Relaxed structures: Fm-3m Ag(100) on Fd-3m ZnAl2O4(100)

4 cells of Ag(100) on 1 of ZnAl2O4(100), with [01-1] along [011]; the film is strained by −1.3% and −1.3% in the plane and +1.7% along its normal. The learned potential PET-MAD placed the film on the substrate, for up to three pairs of terminations. DFT then relaxed up to 6 Å on each side of the interface, with the rest of the substrate held and the rest of the film rigid, and the same atoms of each slab alone.

The interface (Ag24Al18O36Zn9), relaxed in r2SCAN+rVV10:
87
Lattice="5.7 0 0 0 5.7 0 0 0 44.8" pbc="T T F"
O 1.222 3.282 7.027
O 4.199 5.044 7.519
Al 5.586 4.091 7.608
Zn 2.373 2.898 8.415
Al 4.188 5.674 9.241
O 5.65 1.139 9.321
O 2.756 1.27 9.448
O 0.074 4.367 9.382
O 2.735 4.435 9.608
Al 1.321 0.015 9.668
Zn 5.686 2.701 10.45
O 4.08 0.008 11.311
O 1.575 0.033 11.455
Al 2.866 1.433 11.473
Al 2.852 4.278 11.473
O 1.579 2.838 11.581
O 4.114 2.848 11.573
Zn 5.621 0 12.488
O 2.85 1.587 13.372
O 2.85 4.113 13.372
Al 1.425 2.85 13.487
Al 4.275 2.85 13.487
O 0 1.587 13.601
O 0 4.113 13.601
Zn 2.85 0 14.494
O 1.263 2.85 15.387
O 4.437 2.85 15.387
Al 0 1.425 15.502
Al 0 4.275 15.502
O 1.263 0 15.616
O 4.437 0 15.616
Zn 2.85 2.85 16.509
O 0 1.263 17.403
O 0 4.437 17.403
Al 1.425 0 17.517
Al 4.275 0 17.517
O 2.85 1.263 17.632
O 2.85 4.437 17.632
Zn 0 2.85 18.525
O 1.587 0 19.418
O 4.113 0 19.418
Al 2.85 1.425 19.532
Al 2.85 4.275 19.532
O 1.587 2.85 19.647
O 4.113 2.85 19.647
Zn 0.003 5.634 20.537
O 2.857 1.589 21.426
O 2.855 4.109 21.442
O 0.002 1.579 21.583
Al 4.271 2.849 21.551
Al 1.433 2.857 21.563
O 5.692 4.077 21.7
Zn 2.98 0.01 22.529
Al 0.011 1.326 23.385
O 1.262 2.753 23.477
O 4.431 2.758 23.523
O 1.325 5.669 23.593
O 4.534 5.693 23.639
Al 5.642 4.221 23.685
Zn 2.823 2.736 24.77
Al 1.873 5.267 25.27
O 0.331 4.399 25.5
O 2.387 1.137 25.82
Ag 3.957 4.13 26.786
Ag 3.935 1.245 27.478
Ag 0.98 1.083 27.607
Ag 1.206 3.838 27.559
Ag 5.322 2.535 29.52
Ag 2.535 5.345 29.507
Ag 5.306 5.328 29.463
Ag 2.526 2.52 29.577
Ag 1.075 1.074 31.58
Ag 3.933 1.076 31.587
Ag 1.072 3.942 31.572
Ag 3.934 3.938 31.604
Ag 2.504 2.507 33.662
Ag 5.354 2.507 33.662
Ag 2.504 5.357 33.662
Ag 5.354 5.357 33.662
Ag 1.077 1.08 35.747
Ag 3.927 1.08 35.747
Ag 1.077 3.93 35.747
Ag 3.927 3.93 35.747
Ag 2.501 2.507 37.793
Ag 5.351 2.507 37.793
Ag 2.501 5.357 37.793
Ag 5.351 5.357 37.793

The strained slab of Fm-3m Ag(100) alone (Ag24), relaxed in r2SCAN+rVV10:
24
Lattice="5.7 0 0 0 5.7 0 0 0 24" pbc="T T F"
Ag 1.091 1.078 6.83
Ag 3.941 1.078 6.83
Ag 1.091 3.928 6.83
Ag 3.941 3.928 6.83
Ag 2.517 2.502 8.877
Ag 5.367 2.502 8.877
Ag 2.517 5.352 8.877
Ag 5.367 5.352 8.877
Ag 1.093 1.077 10.961
Ag 3.943 1.077 10.961
Ag 1.093 3.927 10.961
Ag 3.943 3.927 10.961
Ag 2.519 2.503 13.039
Ag 5.369 2.503 13.039
Ag 2.519 5.353 13.039
Ag 5.369 5.353 13.039
Ag 1.092 1.076 15.124
Ag 3.942 1.076 15.124
Ag 1.092 3.926 15.124
Ag 3.942 3.926 15.124
Ag 2.516 2.502 17.17
Ag 5.366 2.502 17.17
Ag 2.516 5.352 17.17
Ag 5.366 5.352 17.17

The interface (Ag24Al18O36Zn9), relaxed in r2SCAN+rVV10:
87
Lattice="5.7 0 0 0 5.7 0 0 0 44.8" pbc="T T F"
O 1.256 3.025 6.906
O 4.095 4.468 7.415
Al 5.627 3.745 7.582
Zn 2.728 3.066 8.047
O 5.605 1.133 9.084
Al 4.187 5.597 9.143
O 2.794 1.261 9.227
O 0.087 4.39 9.24
Al 1.339 0.062 9.454
O 2.712 4.457 9.471
Zn 5.699 2.673 10.291
O 4.083 0.008 11.147
O 1.557 0.072 11.258
Al 2.865 1.448 11.272
Al 2.824 4.289 11.309
O 1.567 2.847 11.417
O 4.112 2.855 11.399
Zn 5.629 0.003 12.318
O 2.85 1.587 13.199
O 2.85 4.113 13.199
Al 1.425 2.85 13.314
Al 4.275 2.85 13.314
O 0 1.587 13.428
O 0 4.113 13.428
Zn 2.85 0 14.321
O 1.263 2.85 15.214
O 4.437 2.85 15.214
Al 0 1.425 15.329
Al 0 4.275 15.329
O 1.263 0 15.443
O 4.437 0 15.443
Zn 2.85 2.85 16.337
O 0 1.263 17.23
O 0 4.437 17.23
Al 1.425 0 17.344
Al 4.275 0 17.344
O 2.85 1.263 17.459
O 2.85 4.437 17.459
Zn 0 2.85 18.352
O 1.587 0 19.245
O 4.113 0 19.245
Al 2.85 1.425 19.359
Al 2.85 4.275 19.359
O 1.587 2.85 19.474
O 4.113 2.85 19.474
Zn 5.698 5.691 20.347
O 2.85 1.572 21.278
O 2.852 4.123 21.28
O 0.037 1.596 21.427
Al 4.269 2.84 21.372
Al 1.447 2.856 21.381
O 0.016 4.102 21.452
Zn 2.878 5.692 22.488
Al 0.001 1.395 23.266
O 1.224 2.846 23.309
O 4.457 2.822 23.286
Al 5.644 4.296 23.307
O 4.561 0.03 23.362
O 1.245 5.673 23.692
Zn 2.868 2.829 24.524
O 3.23 4.44 25.386
Al 1.964 5.58 25.432
O 2.42 1.5 25.754
Ag 0.817 1.589 27.549
Ag 0.787 4.444 27.499
Ag 3.772 1.543 27.601
Ag 3.717 4.368 27.592
Ag 2.28 0.126 29.615
Ag 5.131 0.134 29.622
Ag 2.275 2.985 29.613
Ag 5.139 2.982 29.612
Ag 0.862 1.554 31.673
Ag 3.708 1.556 31.694
Ag 0.859 4.407 31.677
Ag 3.711 4.405 31.673
Ag 2.286 0.13 33.744
Ag 5.136 0.13 33.744
Ag 2.286 2.98 33.744
Ag 5.136 2.98 33.744
Ag 0.859 1.553 35.829
Ag 3.708 1.553 35.829
Ag 0.859 4.403 35.829
Ag 3.708 4.403 35.829
Ag 2.283 0.13 37.875
Ag 5.133 0.13 37.875
Ag 2.283 2.98 37.875
Ag 5.133 2.98 37.875
